Relaxed structures from a DFT study of W substituting for Si at the coincidence interface of tetragonal WSi2(110) with Si-terminated 3C-SiC(111)

They can include metastable forms and reference structures, such as a clean host or a free molecule. Learned potentials proposed many of the starting structures, and made any amorphous part.

A periodic cell (C36Si83W25), relaxed in r2SCAN with the first 30 atoms held:
144
Lattice="9.0288 0 0 4.4595 7.8506 0 -0.4558 -0.2653 24.1476" pbc="T T T"
Si -0.055 -0.036 20.827
Si 7.448 2.585 20.827
Si 1.467 2.605 20.884
Si 4.468 2.589 20.877
Si 2.936 5.221 20.877
Si 5.922 5.197 20.877
Si 2.953 -0.04 21.004
Si 5.972 -0.029 20.993
Si 8.93 5.203 21.004
C 8.975 1.719 21.373
C 4.418 4.322 21.438
C 2.96 1.753 21.627
C 5.986 1.76 21.574
C 7.391 4.273 21.568
C 10.493 4.323 21.627
C 5.844 6.931 21.568
C 8.92 6.942 21.581
C 11.993 6.951 21.574
Si 8.912 1.683 23.246
Si 4.374 4.296 23.319
Si 4.36 1.635 23.593
W 6.633 2.965 23.634
Si 11.082 5.598 23.593
W 4.332 6.918 23.634
Si 2.108 0.339 23.692
Si 6.671 0.378 23.738
W 2.113 2.98 23.669
Si 8.842 4.28 23.692
Si 6.616 5.601 23.697
W 8.863 6.909 23.809
Si 1.432 -0.019 1.742
Si 5.96 2.609 1.72
Si 10.48 2.596 1.685
Si 3.677 3.891 1.683
Si 8.197 3.871 1.743
Si 3.689 6.51 1.72
W 3.71 1.282 1.8
W 8.226 1.284 1.813
W 5.934 5.205 1.776
W 10.453 5.209 1.8
Si 8.187 6.517 1.802
Si 10.443 7.829 1.804
Si 2.594 0.634 4.02
Si 7.119 0.641 4.026
Si 4.829 1.933 4.016
Si 9.341 1.934 4.034
W 2.562 3.244 4.028
W 7.077 3.251 4.043
Si 4.817 4.556 3.991
Si 9.338 4.56 4.02
Si 7.057 5.86 3.987
Si 11.571 5.862 4.016
W 4.798 7.166 4.043
W 9.317 7.175 4.054
Si 3.655 3.879 6.217
W 5.973 5.229 6.241
Si 1.461 -0.005 6.291
Si 5.978 -0.023 6.312
W 3.71 1.284 6.295
W 8.224 1.284 6.306
Si 1.446 2.595 6.308
Si 5.957 2.593 6.304
Si 8.222 3.891 6.291
W 10.453 5.21 6.296
Si 3.674 6.517 6.305
Si 8.211 6.532 6.291
W 7.094 3.241 8.532
W 4.792 4.545 8.485
Si 7.104 5.889 8.525
W 4.797 7.188 8.532
W 9.315 7.176 8.548
Si 2.591 0.641 8.611
Si 7.1 0.631 8.637
Si 4.831 1.876 8.633
Si 9.337 1.934 8.63
W 2.557 3.242 8.591
Si 9.341 4.557 8.61
Si 11.521 5.894 8.633
W 5.931 5.206 10.646
Si 1.456 -0.024 10.828
W 3.706 1.254 10.846
W 8.208 1.277 10.797
Si 8.201 3.899 10.828
W 10.424 5.224 10.846
Si 8.185 6.519 10.831
Si 5.954 2.609 10.853
Si 3.654 3.881 10.887
Si 3.684 6.51 10.854
Si 5.97 -0.025 11.061
Si 1.431 2.588 11.124
Si 5.925 5.199 13.192
Si -0.079 0.02 13.28
Si 3.025 0.046 13.295
Si 4.394 2.506 13.284
Si 7.485 2.534 13.279
Si 2.828 5.197 13.285
Si 9.042 5.221 13.294
Si 5.974 -0.029 13.384
Si 1.443 2.589 13.464
C 4.403 4.312 13.85
C 7.472 4.33 13.858
C 5.934 6.972 13.86
C 5.953 1.723 13.965
C 8.964 1.712 14.049
C 11.946 6.938 13.965
C 8.935 6.95 13.996
C 2.937 1.718 14.091
C 10.451 4.319 14.091
Si 4.423 4.324 15.778
Si 7.46 4.334 15.799
Si 5.931 6.96 15.799
Si 2.954 1.715 15.93
Si 5.953 1.717 15.851
Si 8.964 1.712 15.91
Si 10.457 4.335 15.93
Si 8.933 6.949 15.871
Si 11.94 6.942 15.851
C 5.94 3.471 16.436
C 4.431 6.064 16.436
C 1.448 0.829 16.519
C 4.466 0.832 16.534
C 7.45 0.831 16.495
C 2.953 3.469 16.518
C 8.944 3.464 16.518
C 7.428 6.073 16.479
C 10.437 6.087 16.534
Si 5.942 3.464 18.332
Si 4.426 6.071 18.333
Si 1.452 0.836 18.39
Si 4.462 0.825 18.419
Si 7.453 0.833 18.37
Si 2.95 3.467 18.379
Si 8.951 3.464 18.389
Si 7.434 6.077 18.392
Si 10.428 6.087 18.419
C -0.06 -0.043 18.964
C 1.452 2.595 19.005
C 4.452 2.576 19.005
C 7.44 2.584 18.964
C 2.917 5.213 19.005
C 5.929 5.201 18.992
C 2.943 -0.031 19.075
C 5.974 -0.028 19.083
C 8.933 5.19 19.075

A slab (C36Si83W25, net moment 8.7 μB), relaxed in r2SCAN with the first 30 atoms held:
144
Lattice="9.0288 0 0 4.4595 7.8506 0 0 0 34.72" pbc="T T F"
Si 7.448 2.585 14.011
Si 13.433 7.814 14.011
Si 4.469 2.589 14.061
Si 10.497 2.604 14.068
Si 5.922 5.197 14.061
Si 11.966 5.221 14.061
Si 8.931 5.202 14.188
Si 7.412 7.81 14.188
Si 10.431 7.822 14.177
C 8.975 1.719 14.557
C 4.418 4.321 14.622
C 2.96 1.752 14.811
C 5.986 1.759 14.758
C 7.391 4.272 14.752
C 10.493 4.323 14.811
C 5.844 6.931 14.752
C 8.92 6.942 14.765
C 11.994 6.95 14.758
Si 8.912 1.682 16.43
Si 4.374 4.296 16.503
Si 4.36 1.635 16.777
W 6.633 2.964 16.818
Si 11.082 5.598 16.777
W 4.332 6.918 16.818
Si 2.108 0.339 16.876
Si 6.671 0.378 16.922
W 2.113 2.98 16.853
Si 8.843 4.28 16.876
Si 6.616 5.601 16.881
W 8.863 6.908 16.993
Si 4.459 2.591 6.5
Si 7.468 2.596 6.519
Si 10.48 2.596 6.518
Si 5.952 5.215 6.506
Si 8.956 5.214 6.513
Si 11.961 5.213 6.5
Si 7.435 7.828 6.512
Si 10.439 7.827 6.509
Si 13.453 7.827 6.519
C 2.96 1.72 7.138
C 5.963 1.719 7.133
C 8.977 1.721 7.139
C 4.444 4.338 7.112
C 7.455 4.34 7.141
C 10.464 4.34 7.138
C 5.934 6.954 7.141
C 8.94 6.954 7.145
C 11.946 6.952 7.133
Si 2.96 1.718 9.036
Si 5.959 1.715 9.031
Si 8.975 1.719 9.037
Si 4.442 4.336 9.01
Si 7.453 4.34 9.039
Si 10.462 4.341 9.036
Si 11.941 6.949 9.031
Si 5.933 6.953 9.039
Si 8.937 6.952 9.043
C 5.943 3.463 9.648
C 4.425 6.073 9.648
C 1.458 0.847 9.666
C 4.462 0.838 9.685
C 7.466 0.841 9.655
C 2.946 3.466 9.653
C 8.963 3.465 9.667
C 7.44 6.081 9.689
C 10.439 6.081 9.685
Si 7.462 0.839 11.543
Si 2.946 3.465 11.542
Si 5.945 3.46 11.534
Si 4.423 6.075 11.534
Si 1.458 0.847 11.559
Si 4.459 0.829 11.589
Si 8.963 3.464 11.559
Si 7.441 6.082 11.593
Si 10.43 6.082 11.589
C 7.45 2.586 12.139
C 13.435 7.815 12.139
C 4.447 2.577 12.179
C 10.484 2.597 12.177
C 5.932 5.203 12.176
C 11.944 5.209 12.178
C 10.436 7.824 12.243
C 8.94 5.188 12.251
C 7.404 7.826 12.251
Si 10.025 2.33 19.027
Si 3.22 3.624 19.024
W 3.252 1.012 19.134
W 7.766 1.016 19.143
Si 5.5 2.342 19.058
Si 7.738 3.604 19.079
W 5.476 4.936 19.117
W 9.993 4.941 19.134
Si 7.724 6.246 19.143
Si 12.259 6.24 19.058
Si 5.433 7.562 19.079
Si 9.982 7.56 19.142
Si 2.127 0.362 21.357
Si 6.655 0.367 21.36
Si 4.364 1.665 21.361
Si 8.885 1.665 21.368
W 2.105 2.976 21.376
W 6.618 2.976 21.381
Si 4.357 4.286 21.356
Si 8.877 4.286 21.359
Si 6.584 5.582 21.36
Si 11.112 5.587 21.363
W 4.335 6.898 21.375
W 8.849 6.899 21.4
W 3.243 1.01 23.632
W 7.768 1.006 23.637
Si 5.5 2.323 23.633
Si 10.013 2.324 23.636
Si 3.226 3.623 23.64
Si 7.741 3.627 23.634
W 5.471 4.943 23.637
W 9.994 4.937 23.643
Si 7.724 6.243 23.642
Si 12.248 6.25 23.626
Si 5.452 7.55 23.646
Si 9.97 7.556 23.65
Si 2.128 0.36 25.935
Si 6.638 0.361 25.927
Si 4.366 1.663 25.899
Si 8.881 1.675 25.945
W 2.108 2.978 25.885
W 6.617 2.972 25.867
Si 4.355 4.28 25.925
Si 8.874 4.286 25.922
Si 6.604 5.581 25.946
Si 11.118 5.592 25.938
W 4.346 6.906 25.932
W 8.854 6.899 25.885
W 3.243 1.008 28.056
W 7.759 1.017 28.081
W 5.481 4.93 28.081
W 9.996 4.938 28.059
Si 5.525 2.336 28.16
Si 3.193 3.623 28.212
Si 7.73 3.62 28.178
Si 9.951 7.524 28.212
Si 10.043 2.348 28.328
Si 7.767 6.259 28.328
W 5.443 7.544 28.308
Si 12.253 6.252 28.373

A slab (C36Si83W25, net moment 1 μB), relaxed in r2SCAN with the first 30 atoms held:
144
Lattice="9.0288 0 0 4.4595 7.8506 0 0 0 34.72" pbc="T T F"
Si 7.448 2.585 14.011
Si 13.433 7.814 14.011
Si 4.469 2.589 14.061
Si 10.497 2.604 14.068
Si 5.922 5.197 14.061
Si 11.966 5.221 14.061
Si 8.931 5.202 14.188
Si 7.412 7.81 14.188
Si 10.431 7.822 14.177
C 8.975 1.719 14.557
C 4.418 4.321 14.622
C 2.96 1.752 14.811
C 5.986 1.759 14.758
C 7.391 4.272 14.752
C 10.493 4.323 14.811
C 5.844 6.931 14.752
C 8.92 6.942 14.765
C 11.994 6.95 14.758
Si 8.912 1.682 16.43
Si 4.374 4.296 16.503
Si 4.36 1.635 16.777
W 6.633 2.964 16.818
Si 11.082 5.598 16.777
W 4.332 6.918 16.818
Si 2.108 0.339 16.876
Si 6.671 0.378 16.922
W 2.113 2.98 16.853
Si 8.843 4.28 16.876
Si 6.616 5.601 16.881
W 8.863 6.908 16.993
W 5.932 6.929 4.719
Si 4.46 2.589 6.507
Si 7.471 2.594 6.524
Si 10.483 2.586 6.499
Si 5.952 5.234 6.5
Si 8.935 5.228 6.498
Si 11.989 5.228 6.485
Si 4.458 7.807 6.506
Si 7.404 7.806 6.504
Si 10.442 7.825 6.516
C 2.96 1.71 7.123
C 5.966 1.718 7.13
C 8.982 1.712 7.123
C 4.451 4.333 7.113
C 7.451 4.337 7.137
C 10.466 4.348 7.086
C 8.935 6.962 7.136
C 11.955 6.96 7.126
C 5.934 6.944 7.261
Si 2.957 1.713 9.029
Si 5.96 1.715 9.033
Si 8.98 1.715 9.03
Si 4.444 4.336 9.01
Si 7.454 4.341 9.038
Si 10.463 4.343 9.01
Si 11.947 6.95 9.028
Si 8.934 6.953 9.04
Si 5.934 6.948 9.088
C 2.943 3.464 9.64
C 5.945 3.463 9.649
C 4.461 0.839 9.683
C 7.469 0.841 9.653
C 1.459 0.851 9.682
C 8.967 3.464 9.652
C 4.419 6.067 9.667
C 7.449 6.076 9.707
C 10.44 6.08 9.672
Si 7.465 0.839 11.542
Si 2.944 3.465 11.536
Si 5.946 3.461 11.534
Si 4.42 6.072 11.542
Si 4.458 0.829 11.588
Si 1.458 0.85 11.566
Si 8.966 3.464 11.553
Si 7.446 6.079 11.6
Si 10.43 6.08 11.583
C 7.452 2.587 12.137
C 13.435 7.815 12.143
C 4.446 2.578 12.177
C 10.484 2.6 12.18
C 5.933 5.202 12.18
C 11.941 5.206 12.181
C 10.436 7.824 12.24
C 8.943 5.185 12.253
C 7.405 7.826 12.255
Si 10.027 2.331 19.027
Si 3.221 3.625 19.025
W 3.254 1.014 19.135
W 7.768 1.017 19.143
Si 5.502 2.343 19.058
Si 7.74 3.605 19.079
W 5.478 4.938 19.118
W 9.994 4.942 19.134
Si 7.726 6.247 19.144
Si 12.261 6.241 19.057
Si 5.436 7.564 19.08
Si 9.984 7.561 19.143
Si 2.132 0.366 21.36
Si 6.658 0.369 21.361
Si 4.369 1.668 21.364
Si 8.889 1.668 21.37
W 2.111 2.977 21.374
W 6.621 2.978 21.379
Si 4.361 4.289 21.357
Si 8.877 4.287 21.358
Si 6.588 5.586 21.362
Si 11.117 5.591 21.361
W 4.339 6.901 21.375
W 8.852 6.905 21.398
W 3.246 1.013 23.643
W 7.765 1.024 23.633
Si 5.501 2.325 23.645
Si 10.015 2.323 23.643
Si 3.231 3.63 23.634
Si 7.742 3.629 23.637
W 5.483 4.933 23.632
W 9.992 4.938 23.622
Si 7.724 6.247 23.65
Si 12.251 6.253 23.648
Si 5.459 7.556 23.634
Si 9.978 7.559 23.644
W 4.315 6.89 25.836
Si 6.652 0.367 25.94
Si 4.359 1.66 25.942
W 2.107 2.985 25.871
W 6.621 2.977 25.885
Si 4.365 4.292 25.937
Si 8.866 4.283 25.906
Si 11.125 5.598 25.906
W 8.858 6.898 25.872
Si 2.113 0.353 25.965
Si 8.905 1.637 25.962
Si 6.582 5.623 25.962
W 10.014 4.951 28.016
W 3.237 1.008 28.078
W 7.774 1.033 28.087
W 5.499 4.94 28.087
Si 5.519 2.336 28.182
Si 10.035 2.391 28.224
Si 3.189 3.641 28.192
Si 7.766 3.644 28.189
Si 7.798 6.234 28.225
Si 12.292 6.277 28.188
Si 9.962 7.515 28.192
